Relaxed surfaces of Ru3V2Te (I4/mmm)

Miller indices refer to the conventional cell with roughly a = 4.2 Å, c = 23.2 Å. A slab's termination, or an adsorbate's site, needn't be the most stable one. Unless it was free, the lattice is the bulk crystal's, which may come from another functional.

A (001) slab (6 Ru, 2 Te and 4 V atoms), relaxed in RPBE:
12
Lattice="4.1783 0 0 0 4.1783 0 0 0 24.15" pbc="T T F"
Te 0 0 7.252
Ru 2.089 0 9.113
Ru 0 2.089 9.113
V 0 0 10.498
V 2.089 2.089 10.475
Ru 2.089 0 12.075
Ru 0 2.089 12.075
V 0 0 13.652
V 2.089 2.089 13.675
Ru 2.089 0 15.037
Ru 0 2.089 15.037
Te 0 0 16.898

A (001) slab with H added as an adsorbate (1 H, 24 Ru, 8 Te and 16 V atoms), relaxed in RPBE with the first 28 atoms held:
49
Lattice="8.3567 0 0 0 8.3567 0 0 0 24.15" pbc="T T F"
Te 0 0 6.002
Te 4.178 0 6.002
Te 0 4.178 6.002
Te 4.178 4.178 6.002
Ru 2.089 0 7.863
Ru 6.267 0 7.863
Ru 0 2.089 7.863
Ru 4.178 2.089 7.863
Ru 2.089 4.178 7.863
Ru 6.267 4.178 7.863
Ru 0 6.267 7.863
Ru 4.178 6.267 7.863
V 0 0 9.248
V 4.178 0 9.248
V 2.089 2.089 9.225
V 6.267 2.089 9.225
V 0 4.178 9.248
V 4.178 4.178 9.248
V 2.089 6.267 9.225
V 6.267 6.267 9.225
Ru 2.089 0 10.825
Ru 6.267 0 10.825
Ru 0 2.089 10.825
Ru 4.178 2.089 10.825
Ru 2.089 4.178 10.825
Ru 6.267 4.178 10.825
Ru 0 6.267 10.825
Ru 4.178 6.267 10.825
V 2.089 2.089 12.363
V 6.267 2.089 12.437
V 4.181 4.181 12.398
V 8.354 4.181 12.398
V 2.089 6.267 12.437
V 6.267 6.267 12.437
V 4.181 8.354 12.398
V 8.354 8.354 12.398
Ru 2.089 0.019 13.833
Ru 6.267 0.012 13.807
Ru 0.019 2.089 13.833
Ru 4.159 2.089 13.833
Ru 2.089 4.159 13.833
Ru 6.267 4.166 13.807
Ru 0.012 6.267 13.807
Ru 4.166 6.267 13.807
H 2.089 2.089 14.249
Te 4.206 4.206 15.675
Te 8.329 4.206 15.675
Te 4.206 8.329 15.675
Te 8.329 8.329 15.675

A (001) slab with H added as an adsorbate (1 H, 24 Ru, 8 Te and 16 V atoms), relaxed in RPBE with the first 28 atoms held:
49
Lattice="8.3567 0 0 0 8.3567 0 0 0 24.15" pbc="T T F"
Te 0 0 6.002
Te 4.178 0 6.002
Te 0 4.178 6.002
Te 4.178 4.178 6.002
Ru 2.089 0 7.863
Ru 6.267 0 7.863
Ru 0 2.089 7.863
Ru 4.178 2.089 7.863
Ru 2.089 4.178 7.863
Ru 6.267 4.178 7.863
Ru 0 6.267 7.863
Ru 4.178 6.267 7.863
V 0 0 9.248
V 4.178 0 9.248
V 2.089 2.089 9.225
V 6.267 2.089 9.225
V 0 4.178 9.248
V 4.178 4.178 9.248
V 2.089 6.267 9.225
V 6.267 6.267 9.225
Ru 2.089 0 10.825
Ru 6.267 0 10.825
Ru 0 2.089 10.825
Ru 4.178 2.089 10.825
Ru 2.089 4.178 10.825
Ru 6.267 4.178 10.825
Ru 0 6.267 10.825
Ru 4.178 6.267 10.825
V 0.002 0.024 12.372
V 4.179 0.009 12.402
V 6.278 2.089 12.448
V 0.002 4.155 12.372
V 4.179 4.169 12.402
V 2.097 6.267 12.411
V 6.263 6.267 12.409
V 2.08 2.089 12.45
Ru 4.184 2.089 13.799
Ru 2.085 4.186 13.798
Ru 6.275 4.186 13.792
Ru 0 6.267 13.75
Ru 4.181 6.267 13.79
Ru 2.085 8.349 13.798
Ru 6.275 8.349 13.792
Ru 0.009 2.089 13.929
H 0.039 2.089 15.588
Te 4.184 4.184 15.647
Te 8.353 4.35 15.643
Te 8.353 8.185 15.643
Te 4.184 8.351 15.647

A (001) slab with O2H added as an adsorbate (1 H, 2 O, 24 Ru, 8 Te and 16 V atoms), relaxed in RPBE with the first 28 atoms held:
51
Lattice="8.3567 0 0 0 8.3567 0 0 0 24.15" pbc="T T F"
Te 0 0 6.002
Te 4.178 0 6.002
Te 0 4.178 6.002
Te 4.178 4.178 6.002
Ru 2.089 0 7.863
Ru 6.267 0 7.863
Ru 0 2.089 7.863
Ru 4.178 2.089 7.863
Ru 2.089 4.178 7.863
Ru 6.267 4.178 7.863
Ru 0 6.267 7.863
Ru 4.178 6.267 7.863
V 0 0 9.248
V 4.178 0 9.248
V 2.089 2.089 9.225
V 6.267 2.089 9.225
V 0 4.178 9.248
V 4.178 4.178 9.248
V 2.089 6.267 9.225
V 6.267 6.267 9.225
Ru 2.089 0 10.825
Ru 6.267 0 10.825
Ru 0 2.089 10.825
Ru 4.178 2.089 10.825
Ru 2.089 4.178 10.825
Ru 6.267 4.178 10.825
Ru 0 6.267 10.825
Ru 4.178 6.267 10.825
V 0 0 12.37
V 4.178 0 12.39
V 2.093 2.092 12.426
V 6.264 2.094 12.425
V 0.001 4.179 12.392
V 4.178 4.178 12.401
V 2.094 6.264 12.426
V 6.264 6.264 12.426
Ru 2.114 0 13.811
Ru 6.244 0 13.808
Ru -0.001 2.114 13.809
Ru 4.179 2.094 13.804
Ru 2.094 4.178 13.804
Ru 6.263 4.178 13.804
Ru 0 6.244 13.812
Ru 4.179 6.263 13.804
Te 8.355 -0.001 15.523
Te 4.183 0 15.655
Te 0 4.177 15.655
Te 4.179 4.179 15.662
O 8.283 0.053 17.704
O 0.775 7.402 18.296
H 1.572 7.926 18.519
